Relaxed structures: C2/m NbSb2(10-1) on R-3m Bi(01-12)

4 cells of NbSb2(10-1) on 6 of Bi(01-12), with [101] along [2-1-10]; the film is strained by −1.8% and −4.2% in the plane and +2.3% along its normal. The learned potential PET-MAD placed the film on the substrate, for up to three pairs of terminations. DFT then relaxed up to 6 Å on each side of the interface, with the rest of the substrate held and the rest of the film rigid, and the same atoms of each slab alone.

The interface (48 Bi, 24 Nb and 48 Sb atoms), relaxed in r2SCAN+rVV10:
120
Lattice="9.0474 0 0 0 14.3748 0 0 0 38.4" pbc="T T F"
Bi 2.253 0.256 7.444
Bi 6.777 0.256 7.444
Bi 4.514 3.027 7.381
Bi 9.038 3.027 7.381
Bi 2.253 5.047 7.444
Bi 6.777 5.047 7.444
Bi 4.514 7.819 7.381
Bi 9.038 7.819 7.381
Bi 2.253 9.839 7.444
Bi 6.777 9.839 7.444
Bi 4.514 12.61 7.381
Bi 9.038 12.61 7.381
Bi 2.254 0.551 10.495
Bi 6.778 0.551 10.495
Bi 4.516 2.61 10.457
Bi 9.04 2.61 10.457
Bi 2.254 5.342 10.495
Bi 6.778 5.342 10.495
Bi 4.516 7.401 10.457
Bi 9.04 7.401 10.457
Bi 2.254 10.134 10.495
Bi 6.778 10.134 10.495
Bi 4.516 12.193 10.457
Bi 9.04 12.193 10.457
Bi 4.538 2.88 13.671
Bi 4.54 12.542 13.718
Bi 0.019 2.857 13.815
Bi 4.544 7.712 13.783
Bi 0.019 12.515 13.794
Bi 2.268 4.925 13.885
Bi 6.808 4.93 13.931
Bi 9.043 7.693 13.896
Bi 2.266 9.762 13.948
Bi 2.275 0.198 14.022
Bi 6.809 0.208 14.03
Bi 6.801 9.778 14.048
Bi 4.564 2.497 16.806
Bi 4.511 7.298 16.845
Bi 4.53 12.131 16.791
Bi 9.042 12.195 16.893
Bi 2.286 5.186 16.958
Bi 6.756 5.216 17.02
Bi 0.005 7.251 17.006
Bi 2.229 10.103 17.041
Bi 6.794 0.431 17.146
Bi 9.035 2.532 17.05
Bi 2.284 0.475 17.246
Bi 6.802 10.088 17.155
Sb 4.531 2.439 19.846
Sb 4.578 9.553 19.847
Sb 4.551 13.14 19.814
Sb 4.566 6.019 19.859
Sb 0.764 2.455 20.148
Sb 0.755 6.073 20.132
Sb 0.75 9.538 20.119
Sb 0.741 13.096 20.106
Nb 2.687 0.574 21.062
Nb 2.7 4.238 21.132
Nb 2.72 11.344 21.14
Nb 2.736 7.799 21.195
Nb 5.644 0.597 21.719
Nb 5.655 4.193 21.757
Nb 5.667 7.79 21.786
Nb 5.666 11.379 21.756
Sb 7.79 2.393 22.165
Sb 7.813 5.989 22.181
Sb 7.822 9.587 22.187
Sb 7.809 13.183 22.165
Sb 3.872 2.385 23.053
Sb 3.904 5.984 23.104
Sb 3.911 9.592 23.109
Sb 3.883 13.182 23.058
Sb 1.332 0.599 23.684
Sb 1.33 4.193 23.7
Sb 1.329 7.787 23.716
Sb 1.333 11.38 23.704
Sb 6.553 0.6 24.427
Sb 6.558 4.181 24.444
Sb 6.562 11.388 24.445
Sb 6.565 7.784 24.46
Nb 8.607 2.389 25.025
Nb 8.605 5.983 25.038
Nb 8.607 9.587 25.041
Nb 8.607 13.182 25.027
Nb 2.51 2.399 25.684
Nb 2.51 5.993 25.684
Nb 2.51 9.586 25.684
Nb 2.51 13.18 25.684
Sb 4.531 0.602 26.336
Sb 4.531 4.196 26.336
Sb 4.531 7.789 26.336
Sb 4.531 11.383 26.336
Sb 0.769 0.597 27.026
Sb 0.769 4.191 27.026
Sb 0.769 7.785 27.026
Sb 0.769 11.378 27.026
Sb 7.232 2.39 27.632
Sb 7.232 5.984 27.632
Sb 7.232 9.577 27.632
Sb 7.232 13.171 27.632
Sb 3.326 2.396 28.63
Sb 3.326 5.99 28.63
Sb 3.326 9.583 28.63
Sb 3.326 13.177 28.63
Nb 5.527 0.598 29.003
Nb 5.527 4.191 29.003
Nb 5.527 7.785 29.003
Nb 5.527 11.379 29.003
Nb 8.418 0.592 29.526
Nb 8.418 4.186 29.526
Nb 8.418 7.78 29.526
Nb 8.418 11.373 29.526
Sb 1.286 2.387 30.605
Sb 1.286 5.981 30.605
Sb 1.286 9.574 30.605
Sb 1.286 13.168 30.605
Sb 6.61 2.392 31.032
Sb 6.61 5.986 31.032
Sb 6.61 9.58 31.032
Sb 6.61 13.174 31.032

The strained slab of C2/m NbSb2(10-1) alone (24 Nb and 48 Sb atoms), relaxed in r2SCAN+rVV10:
72
Lattice="9.0474 0 0 0 14.3748 0 0 0 25.6" pbc="T T F"
Sb 4.564 2.403 7.201
Sb 4.564 5.997 7.201
Sb 4.564 9.59 7.201
Sb 4.564 13.184 7.201
Sb 0.776 2.402 7.61
Sb 0.776 5.996 7.61
Sb 0.776 9.59 7.61
Sb 0.776 13.183 7.61
Nb 2.759 0.606 8.581
Nb 2.759 4.2 8.581
Nb 2.759 7.793 8.581
Nb 2.759 11.387 8.581
Nb 5.683 0.606 9.14
Nb 5.683 4.199 9.14
Nb 5.683 7.793 9.14
Nb 5.683 11.387 9.14
Sb 7.843 2.402 9.619
Sb 7.843 5.996 9.619
Sb 7.843 9.589 9.619
Sb 7.843 13.183 9.619
Sb 3.936 2.403 10.506
Sb 3.936 5.996 10.506
Sb 3.936 9.59 10.506
Sb 3.936 13.184 10.506
Sb 1.363 0.604 11.133
Sb 1.363 4.198 11.133
Sb 1.363 7.792 11.133
Sb 1.363 11.385 11.133
Sb 6.581 0.603 11.861
Sb 6.581 4.197 11.861
Sb 6.581 7.791 11.861
Sb 6.581 11.384 11.861
Nb 8.632 2.4 12.46
Nb 8.632 5.993 12.46
Nb 8.632 9.587 12.46
Nb 8.632 13.181 12.46
Nb 2.537 2.403 13.112
Nb 2.537 5.997 13.112
Nb 2.537 9.591 13.112
Nb 2.537 13.184 13.112
Sb 4.558 0.606 13.764
Sb 4.558 4.2 13.764
Sb 4.558 7.794 13.764
Sb 4.558 11.387 13.764
Sb 0.796 0.602 14.454
Sb 0.796 4.195 14.454
Sb 0.796 7.789 14.454
Sb 0.796 11.383 14.454
Sb 7.259 2.394 15.06
Sb 7.259 5.988 15.06
Sb 7.259 9.582 15.06
Sb 7.259 13.175 15.06
Sb 3.353 2.4 16.058
Sb 3.353 5.994 16.058
Sb 3.353 9.588 16.058
Sb 3.353 13.181 16.058
Nb 5.554 0.602 16.431
Nb 5.554 4.196 16.431
Nb 5.554 7.789 16.431
Nb 5.554 11.383 16.431
Nb 8.445 0.597 16.955
Nb 8.445 4.19 16.955
Nb 8.445 7.784 16.955
Nb 8.445 11.378 16.955
Sb 1.313 2.391 18.033
Sb 1.313 5.985 18.033
Sb 1.313 9.579 18.033
Sb 1.313 13.172 18.033
Sb 6.637 2.397 18.46
Sb 6.637 5.99 18.46
Sb 6.637 9.584 18.46
Sb 6.637 13.178 18.46
